Relaxed surfaces of MnNa7SiAs7Be8O32 (P1)

Miller indices refer to the conventional cell with roughly a = 9.7 Å, b = 9.7 Å, c = 9.8 Å, alpha = 60.5°, beta = 60.5°, gamma = 90.0°. A slab's termination, or an adsorbate's site, needn't be the most stable one. Unless it was free, the lattice is the bulk crystal's, which may come from another functional.

A (010) slab (14 As, 16 Be, 2 Mn, 14 Na, 64 O and 2 Si atoms, net moment 10 μB), relaxed in r2SCAN with the first 52 atoms held:
112
Lattice="9.6617 0 0 4.8275 8.5745 0 0 0 30.6166" pbc="T T F"
O 8.382 4.026 12.005
O 3.591 4.144 12.034
Be 4.745 3.031 12.11
Be 7.172 7.317 12.097
O 5.92 8.355 12.109
O 10.819 8.375 12.075
Be 9.641 2.979 12.189
Be 12.042 7.309 12.266
O 4.043 1.656 12.574
O 6.514 5.907 12.632
O 8.908 1.656 12.766
O 11.353 5.925 12.757
As 4.742 0.221 13.119
As 7.203 4.463 13.126
As 12.053 4.454 13.17
O 8.38 7.612 13.188
As 9.598 0.194 13.25
O 5.902 3.346 13.284
O 10.803 3.336 13.26
O 13.172 7.646 13.364
O 7.929 4.58 14.634
O 5.397 0.476 14.652
O 3.162 4.368 14.707
O 0.695 0.283 14.752
Na 7.198 7.346 15.112
Na 9.584 3.045 15.207
Mn 4.892 3.075 15.215
Na 12.032 7.757 15.402
Be 7.238 4.541 16.102
O 6.034 5.639 16.059
O 10.938 5.747 16.053
Be 4.821 0.345 16.185
Be 9.648 0.338 16.222
O 8.441 1.336 16.171
O 3.669 1.562 16.155
Be 12.073 4.599 16.168
O 6.538 3.142 16.496
O 8.936 7.518 16.605
O 11.324 3.286 16.768
O 13.84 7.5 16.781
O 6.035 0.624 17.116
Si 7.204 1.748 17.127
O 8.471 4.873 17.117
As 9.655 6.073 17.108
O 3.644 4.84 17.185
As 4.848 6.026 17.196
O 1.237 0.627 17.256
As 2.387 1.844 17.252
O 7.738 1.967 18.64
O 5.523 6.017 18.737
O 10.301 6.167 18.671
O 3.081 1.905 18.786
Na 7.099 4.816 7.56
O 10.96 2.683 8.042
O 6.146 2.775 8.075
O 8.29 6.775 8.095
O 13.065 6.958 8.12
Be 2.286 1.545 8.39
Be 7.088 1.616 8.52
Be 4.513 5.961 8.506
O 4.071 4.481 8.623
Be 9.408 5.918 8.615
O 1.768 0.203 8.739
O 8.996 4.417 8.695
O 6.437 0.297 8.922
O 3.69 1.828 9.004
O 5.906 6.24 8.983
O 8.491 1.817 9.068
As 9.729 2.965 9.135
As 4.808 3.058 9.103
Si 7.143 7.32 9.119
As 11.941 7.376 9.287
O 10.691 6.255 9.379
O 7.735 7.288 10.635
O 10.347 2.915 10.702
O 5.483 3.06 10.658
O 12.731 7.344 10.781
Na 2.384 1.29 11.001
Na 7.244 1.568 11.235
Na 4.839 5.972 11.195
Na 9.519 6.042 11.426
Na 7.221 4.469 19.02
Na 9.548 0.509 19.245
Na 4.895 0.591 19.223
Na 12.095 4.743 19.245
O 8.386 7.325 19.949
Be 9.553 6.239 20.043
Be 7.229 1.913 20.132
O 13.215 7.16 20.059
O 6.028 2.974 20.185
Be 4.809 6.113 20.211
Be 2.439 1.894 20.38
O 10.955 3.077 20.358
O 8.861 4.855 20.589
O 1.701 0.518 20.807
O 6.598 0.514 20.765
O 4.107 4.78 20.839
O 8.484 2.185 21.209
O 5.984 6.497 21.239
O 10.73 6.501 21.191
As 7.246 7.616 21.173
As 12.07 7.594 21.238
O 3.705 2.091 21.3
As 4.847 3.322 21.348
As 9.59 3.447 21.263
Mn 9.321 5.902 22.667
O 8.058 7.402 22.65
O 9.842 3.986 22.849
O 12.65 7.626 22.791
Na 7.028 1.642 22.95
O 5.508 3.507 22.865
Na 4.652 5.849 23.007

A (010) slab (14 As, 16 Be, 2 Mn, 14 Na, 64 O and 2 Si atoms, net moment 10 μB), relaxed in r2SCAN with the first 44 atoms held:
112
Lattice="9.6617 0 0 4.8275 8.5745 0 0 0 29.9625" pbc="T T F"
O 6.538 3.142 11.901
O 8.936 7.518 12.01
O 11.324 3.286 12.174
O 13.84 7.5 12.187
O 6.035 0.624 12.522
Si 7.204 1.748 12.533
O 8.471 4.873 12.522
As 9.655 6.073 12.514
O 3.644 4.84 12.59
As 4.848 6.026 12.601
O 1.237 0.627 12.661
As 2.387 1.844 12.657
O 7.738 1.967 14.045
O 5.523 6.017 14.143
O 10.301 6.167 14.076
O 3.081 1.905 14.191
Na 7.191 4.41 14.379
Na 4.829 0.414 14.464
Na 12.04 4.65 14.536
Na 9.511 0.507 14.561
O 13.179 7.154 15.402
O 8.388 7.272 15.431
Be 7.141 1.87 15.494
O 5.889 2.908 15.506
O 10.789 2.927 15.472
Be 9.542 6.158 15.507
Be 4.776 6.106 15.586
Be 2.35 1.861 15.663
O 6.483 0.46 16.029
O 8.84 4.784 15.971
O 1.661 0.477 16.154
O 4.043 4.783 16.163
As 9.539 3.348 16.516
As 12 7.59 16.523
O 8.349 2.165 16.585
As 4.734 3.321 16.647
As 7.188 7.581 16.567
O 5.938 6.463 16.657
O 10.698 6.473 16.681
O 3.48 2.199 16.761
O 10.194 3.603 18.049
O 12.726 7.707 18.031
O 5.492 3.411 18.149
O 7.959 7.495 18.104
O 8.25 4.02 7.428
O 3.508 4.125 7.455
O 5.922 8.442 7.481
O 10.867 8.354 7.469
Be 6.976 7.383 7.823
O 4.087 1.648 7.89
Be 9.344 3.04 7.92
Be 4.557 3.084 7.874
Be 11.869 7.324 8.005
O 6.418 5.969 8.059
O 8.809 1.649 8.231
O 11.281 5.94 8.283
As 4.759 0.221 8.45
As 7.118 4.534 8.545
O 8.35 7.643 8.465
As 9.58 0.217 8.623
O 10.709 3.343 8.584
As 11.974 4.457 8.574
O 13.201 7.611 8.708
O 5.796 3.449 8.77
O 5.362 0.369 10.02
O 7.901 4.609 10.031
O 0.677 0.24 10.132
O 3.078 4.312 10.111
Na 7.222 7.39 10.587
Na 9.561 3.117 10.733
Mn 4.829 3.218 10.793
Na 12.033 7.781 10.867
O 6.011 5.621 11.442
O 10.93 5.744 11.449
O 3.671 1.572 11.549
Be 7.238 4.548 11.511
Be 4.824 0.344 11.571
Be 9.648 0.337 11.62
O 8.439 1.338 11.566
Be 12.047 4.601 11.585
Na 7.204 1.96 18.577
Na 4.743 6.253 18.7
Mn 9.699 6.323 18.707
Na 2.381 2.35 18.875
O 6.011 0.219 19.426
O 1.254 0.331 19.445
Be 12.058 7.72 19.512
Be 4.84 3.497 19.643
Be 9.638 3.516 19.577
O 8.51 4.749 19.554
Be 7.224 7.775 19.569
O 3.638 4.505 19.682
O 11.365 6.318 19.927
O 8.927 2.127 20.058
O 6.493 6.461 20.219
O 4.217 2.092 20.29
O 10.874 3.777 20.486
O 13.294 8.047 20.517
As 9.668 0.674 20.566
O 6.117 3.787 20.645
Si 12.019 4.93 20.607
O 8.487 8.004 20.554
As 4.906 0.59 20.671
As 7.264 5.022 20.712
O 0.605 0.798 22.118
O 12.422 5.154 22.142
O 5.544 0.517 22.196
Na 4.407 3.579 22.226
O 7.883 5.152 22.249
Na 9.688 3.339 22.326
Na 11.958 7.367 22.311
Na 7.091 7.597 22.335

A (101) slab (14 As, 16 Be, 2 Mn, 14 Na, 64 O and 2 Si atoms, net moment 10 μB), relaxed in r2SCAN with the first 45 atoms held:
112
Lattice="9.6716 0 0 -4.8269 8.5648 0 0 0 30.0195" pbc="T T F"
Be -0.074 3.499 11.647
O -1.725 6.382 11.984
O 5.456 2.123 12.078
O 0.573 2.105 12.194
O 2.974 6.374 12.158
As 4.729 0.679 12.532
O 3.472 3.788 12.463
O 1.023 7.985 12.474
As -0.113 0.624 12.617
Si 2.347 4.945 12.598
As -2.489 4.962 12.59
O -3.704 8.032 12.617
O -1.311 3.77 12.662
O 4.1 0.752 14.09
O 1.785 4.978 14.113
O 6.498 5.122 14.121
O 8.867 0.619 14.162
Na 2.366 7.502 14.336
Na 4.714 3.548 14.447
Na 0.022 3.62 14.567
Na -2.475 7.875 14.617
O 1.171 1.748 15.402
O -1.21 6.089 15.421
Be 4.854 0.703 15.538
O 6.041 1.806 15.458
O 3.644 6.016 15.518
Be -0.067 0.711 15.6
Be -2.435 5.044 15.593
Be 2.385 4.957 15.561
O 0.741 7.889 15.971
O -1.755 3.646 16.051
O 3.072 3.574 16.136
O -4.193 7.944 16.187
As 2.38 2.099 16.522
As 0.011 6.472 16.521
O 3.611 0.951 16.585
As 7.209 2.223 16.592
O 1.199 5.283 16.634
As 4.816 6.453 16.628
O 6.092 5.359 16.706
O 8.525 1.131 16.787
O -0.703 6.639 18.028
O 1.628 2.084 18.058
O 6.441 2.291 18.086
O 4.09 6.582 18.146
O 3.604 2.965 7.425
O 1.24 7.22 7.434
O -1.2 2.952 7.504
O -3.426 7.173 7.474
Be 5.124 6.178 7.849
Be 2.594 1.929 7.937
Be 7.427 1.898 7.895
O 5.618 4.749 7.981
Be 0.208 6.216 7.982
O 0.714 4.798 8.145
O 3.188 0.539 8.183
O 7.995 0.501 8.166
O 6.059 2.157 8.532
As 4.856 3.346 8.471
O 3.748 6.479 8.503
As 2.477 7.587 8.497
O 1.255 2.209 8.648
As 0.009 3.347 8.59
As -2.344 7.668 8.645
O -1.013 6.595 8.893
O 4.182 3.44 10.012
O -0.691 3.402 10.127
O 1.75 7.498 10.051
O -3.186 7.68 10.102
Na 7.19 2.143 10.688
Na 4.699 6.317 10.708
Na 2.361 2.297 10.817
Mn 0.087 6.364 10.873
O 3.484 0.331 11.444
O 8.338 0.29 11.497
Be 4.725 3.509 11.549
O 5.97 4.591 11.489
O 1.04 4.669 11.596
Be 2.402 7.694 11.57
Be -2.518 7.791 11.553
Mn -0.043 0.884 18.722
Na 4.632 0.949 18.728
Na 2.307 5.256 18.707
Na -2.506 5.387 18.772
O -1.359 3.467 19.417
Be 7.13 2.381 19.52
O 3.463 3.408 19.506
Be 2.299 2.281 19.614
Be -0.177 6.674 19.604
Be 4.67 6.659 19.652
O 0.976 7.827 19.685
O -3.943 7.867 19.693
O 7.902 0.966 19.938
O 0.541 5.287 20.132
O 2.873 0.95 20.224
O 5.35 5.282 20.243
O -1.531 6.886 20.361
O 0.973 2.603 20.547
O 5.929 2.633 20.563
As -0.193 3.843 20.599
O 3.378 6.875 20.611
As 4.665 3.772 20.663
Si -2.596 8.077 20.658
As 2.287 8.168 20.689
O -0.888 3.936 22.12
O 4.091 3.764 22.223
O -2.967 7.996 22.229
Na 2.476 1.889 22.317
Na 4.839 6.593 22.331
O 1.971 8.551 22.266
Na 7.203 2.221 22.394
Na -1.231 6.241 22.44

A (011) slab (14 As, 16 Be, 2 Mn, 14 Na, 64 O and 2 Si atoms, net moment 10 μB), relaxed in r2SCAN with the first 48 atoms held:
112
Lattice="9.6617 0 0 4.7969 8.5816 0 0 0 30.1507" pbc="T T F"
Na 2.416 1.123 11.662
Na 4.757 5.465 11.727
Mn 9.726 5.484 11.702
Na 7.228 0.888 11.828
O 8.877 2.507 12.06
O 4.08 2.686 12.131
O 11.372 6.701 12.106
O 6.496 7.007 12.072
O 8.503 5.807 13.453
O 1.164 1.367 13.608
O 5.926 1.391 13.638
As 9.576 2.492 13.596
Si 12.038 6.781 13.634
As 7.221 6.932 13.591
As 4.771 2.605 13.669
O 3.613 5.741 13.67
O 10.231 4.012 13.917
O 12.572 8.269 13.982
O 5.529 4.035 14.133
O 7.915 8.383 14.093
Be 7.179 1.002 14.601
Be 4.82 5.424 14.618
Be 9.655 5.392 14.598
Be 2.387 1.156 14.67
O 8.387 2.125 14.723
O 10.869 6.361 14.677
O 6.071 6.492 14.725
O 3.517 2.302 14.756
Na 2.377 4.239 15.395
Na 4.683 8.218 15.529
Na 9.663 8.093 15.58
Na 7.204 3.819 15.672
O 6.52 0.986 16.108
O 1.698 1.108 16.137
O 8.942 5.272 16.056
O 4.186 5.43 16.137
O 10.945 4.113 17.504
O 8.394 8.368 17.532
As 7.21 0.92 17.633
O 6.041 4.079 17.607
As 9.662 5.215 17.585
O 13.185 8.298 17.631
As 2.398 0.957 17.658
As 4.855 5.279 17.661
O 7.936 2.367 18.073
O 10.308 6.704 18.067
O 5.53 6.711 18.231
O 3.169 2.357 18.298
Na 9.812 2.291 7.883
Na 7.492 6.688 7.869
Na 12.294 6.653 7.923
Na 5.018 2.415 7.982
O 11.391 4.117 8.005
O 6.709 4.392 8.039
O 9.058 8.541 8.029
O 13.876 8.459 8.012
O 3.5 2.84 9.65
O 8.387 2.897 9.555
As 2.318 4.05 9.564
As 7.222 4.122 9.605
O 6.099 7.23 9.552
O 10.86 7.222 9.594
As 4.813 8.343 9.57
As 9.648 8.409 9.586
O 12.732 5.505 10.004
O 5.533 1.295 10.114
O 10.335 1.265 10.052
O 8.013 5.515 10.267
Be 9.557 2.585 10.629
O 5.931 3.793 10.639
Be 4.775 2.649 10.693
O 10.697 3.809 10.698
Be 7.238 6.947 10.664
Be 12.053 6.852 10.667
O 13.295 7.908 10.703
O 8.471 7.991 10.732
Be 2.411 3.8 18.636
Be 9.543 8.031 18.617
O 1.142 0.641 18.719
O 5.907 0.654 18.715
Be 7.244 3.72 18.67
O 3.638 4.848 18.743
O 8.468 4.794 18.687
Be 4.782 8.091 18.711
Na 12.046 6.608 19.618
Mn 4.918 2.363 19.675
Na 9.563 2.352 19.708
Na 7.17 6.372 19.785
O 6.571 3.559 20.103
O 11.332 3.869 20.061
O 8.854 7.965 20.055
O 13.744 8.15 20.156
O 3.713 2.789 21.44
As 2.416 3.898 21.584
As 9.533 8.057 21.609
O 8.511 2.786 21.721
Si 7.233 3.769 21.658
O 10.799 6.949 21.65
As 4.745 8.176 21.731
O 5.41 1.008 21.779
O 7.744 5.287 21.813
O 5.91 6.978 21.761
O 3.111 5.379 21.935
O 0.707 1.037 22.095
Be 5.009 2.424 22.296
Be 7.3 6.617 22.332
Be 12.164 6.739 22.325
Be 9.82 2.456 22.356
O 6.057 3.383 22.683
O 10.967 3.456 22.74
O 8.34 7.726 22.724
O 13.128 7.842 22.766

A (100) slab (14 As, 16 Be, 2 Mn, 14 Na, 64 O and 2 Si atoms, net moment 10 μB), relaxed in r2SCAN with the first 46 atoms held:
112
Lattice="9.6716 0 0 4.8141 8.5858 0 0 0 30.1064" pbc="T T F"
Mn 9.711 5.523 11.661
Na 7.236 0.816 11.818
O 7.959 6.804 12.002
O 5.611 2.479 12.055
O 10.349 2.701 12.083
O 12.659 6.962 12.073
O 3.66 1.31 13.53
O 5.976 5.702 13.49
O 10.726 5.814 13.461
As 7.196 6.849 13.545
O 8.515 1.373 13.633
As 4.881 2.473 13.575
As 9.686 2.566 13.632
Si 12.031 6.849 13.564
O 4.167 3.938 13.971
O 6.511 8.332 13.955
O 8.96 4.027 14.067
O 11.469 8.272 14.087
Be 4.738 5.359 14.518
Be 7.256 1.027 14.635
Be 2.435 1.088 14.566
Be 9.611 5.436 14.563
O 13.156 6.301 14.591
O 6.069 2.145 14.724
O 1.291 2.24 14.679
O 8.373 6.48 14.682
Na 2.385 4.169 15.383
Na 7.213 3.957 15.518
Na 4.727 8.06 15.54
Na 9.706 8.199 15.516
O 3.115 1.004 16.034
O 5.469 5.334 16.001
O 7.943 1.057 16.132
O 10.258 5.436 16.06
O 3.485 4.108 17.427
O 8.344 4.13 17.51
As 4.742 5.23 17.511
O 6.054 8.366 17.531
As 7.251 0.877 17.647
As 2.408 0.988 17.557
As 9.572 5.29 17.593
O 10.855 8.293 17.564
O 1.64 2.403 18.039
O 4.113 6.707 18.013
O 6.498 2.302 18.222
O 8.879 6.726 18.162
Na 6.88 6.712 7.836
Na 4.679 2.413 7.891
Na 9.444 2.353 7.889
Na 11.824 6.61 7.886
O 10.282 8.466 7.938
O 7.88 4.244 7.954
O 2.99 4.26 8.029
O 5.331 8.574 8.012
As 7.299 4.156 9.515
O 8.343 7.265 9.458
As 9.631 8.37 9.471
O 10.915 2.834 9.586
O 6.14 2.929 9.566
As 2.442 4.032 9.59
O 13.204 7.251 9.552
As 4.76 8.425 9.577
O 4.18 1.285 9.955
O 6.498 5.582 9.982
O 8.913 1.304 10.114
O 11.336 5.459 10.171
Be 4.934 2.601 10.62
Be 9.674 2.653 10.643
O 8.603 3.933 10.626
Be 7.193 6.943 10.557
O 3.691 3.682 10.675
Be 12.06 6.912 10.659
O 10.722 7.864 10.662
O 5.989 8.022 10.68
Na 2.424 1.231 11.578
Na 4.721 5.528 11.62
Be 2.321 3.776 18.523
O 3.729 0.779 18.63
Be 7.221 3.766 18.629
O 5.864 4.707 18.649
Be 4.874 8.037 18.621
O 8.488 0.522 18.724
O 10.818 4.876 18.65
Be 9.618 8.101 18.651
Na 12.041 6.69 19.546
Na 9.567 2.388 19.583
Mn 4.851 2.476 19.56
Na 7.24 6.287 19.786
O 3.062 3.611 19.985
O 7.835 3.834 20.032
O 5.566 7.941 20.053
O 10.279 8.155 20.113
O 5.822 2.797 21.349
Si 7.157 3.799 21.525
O 10.752 2.641 21.585
As 2.334 3.751 21.562
O 13.335 6.825 21.593
As 4.872 8.007 21.61
O 8.483 6.919 21.737
As 9.679 8.087 21.714
O 11.347 5.272 21.772
O 8.956 0.867 21.897
O 6.586 5.25 21.911
O 4.179 0.953 22.182
Be 9.348 2.317 22.248
Be 11.965 6.61 22.233
Be 4.647 2.407 22.259
Be 7.087 6.585 22.352
O 8.233 3.247 22.568
O 3.543 3.423 22.66
O 6.08 7.707 22.722
O 10.984 7.694 22.687
